Relaxed crystal structures

KHg3 (P63/mmc), relaxed in r2SCAN:
{"group": "P6_3/mmc", "cell": {"a": 7.183, "c": 5.36}, "sites": [["K", "2c", "1/3", "2/3", 0.25], ["Hg", "6h", 0.8484, 0.6968, 0.25]]}

KHg2 (Imma), relaxed in r2SCAN:
{"group": "Imma", "cell": {"a": 5.269, "b": 8.022, "c": 9.01}, "sites": [["K", "4e", 0, 0.25, 0.5481], ["Hg", "8h", 0, 0.0549, 0.1639]]}

K2Hg7 (P-3m1), relaxed in r2SCAN:
{"group": "P-3m1", "cell": {"a": 6.958, "c": 6.315}, "sites": [["K", "2d", "1/3", "2/3", 0.8384], ["Hg", "1a", 0, 0, 0], ["Hg", "6i", 0.182, 0.818, 0.3308]]}

KHg2 (Fd-3m), relaxed in r2SCAN:
{"group": "Fd-3m", "origin": 2, "cell": {"a": 8.957}, "sites": [["K", "8b", 0.375, 0.375, 0.375], ["Hg", "16c", 0, 0, 0]]}

KHg3 (Pm-3n), relaxed in r2SCAN:
{"group": "Pm-3n", "cell": {"a": 6.205}, "sites": [["K", "2a", 0, 0, 0], ["Hg", "6c", 0.25, 0, 0.5]]}

KHg3 (Pm-3m), relaxed in r2SCAN:
{"group": "Pm-3m", "cell": {"a": 4.923}, "sites": [["K", "1a", 0, 0, 0], ["Hg", "3c", 0, 0.5, 0.5]]}

KHg4 (I4/mmm), no spin, relaxed in r2SCAN:
{"group": "I4/mmm", "cell": {"a": 5.449, "c": 10.371}, "sites": [["K", "2a", 0, 0, 0], ["Hg", "4d", 0, 0.5, 0.25], ["Hg", "4e", 0, 0, 0.3629]]}

KHg2 (Fmmm), relaxed in r2SCAN:
{"group": "Fmmm", "cell": {"a": 10.43, "b": 18.354, "c": 7.974}, "sites": [["K", "8g", 0.2867, 0, 0], ["K", "8h", 0, 0.2618, 0], ["Hg", "16m", 0, 0.0834, 0.1942], ["Hg", "16k", 0.25, 0.1661, 0.25]]}

KHg2 (I41/amd), relaxed in r2SCAN:
{"group": "I4_1/amd", "origin": 1, "cell": {"a": 4.776, "c": 18.089}, "sites": [["K", "4a", 0, 0, 0], ["Hg", "8e", 0, 0, 0.4195]]}

KHg2 (I4/mmm), no spin, relaxed in r2SCAN:
{"group": "I4/mmm", "cell": {"a": 4.064, "c": 11.286}, "sites": [["K", "2a", 0, 0, 0], ["Hg", "4e", 0, 0, 0.31]]}

KHg2 (P6222), no spin, relaxed in r2SCAN:
{"group": "P6_222", "cell": {"a": 6.039, "c": 9.035}, "sites": [["K", "3d", 0.5, 0, 0.5], ["Hg", "6j", 0.1588, 0.3176, 0.5]]}

K2Hg5 (P4/mbm), relaxed in r2SCAN:
{"group": "P4/mbm", "cell": {"a": 10.242, "c": 4.672}, "sites": [["K", "4h", 0.1867, 0.6867, 0.5], ["Hg", "2d", 0, 0.5, 0], ["Hg", "8i", 0.0539, 0.2031, 0]]}

KHg3 (Fm-3m), no spin, relaxed in r2SCAN:
{"group": "Fm-3m", "cell": {"a": 7.786}, "sites": [["K", "4a", 0, 0, 0], ["Hg", "4b", 0.5, 0.5, 0.5], ["Hg", "8c", 0.25, 0.25, 0.25]]}

KHg2 (P-62c), relaxed in r2SCAN:
{"group": "P-62c", "cell": {"a": 9.219, "c": 7.662}, "sites": [["K", "6h", 0.6738, 0.0168, 0.25], ["Hg", "2a", 0, 0, 0], ["Hg", "4f", "1/3", "2/3", 0.0372], ["Hg", "6g", 0.3335, 0, 0]]}
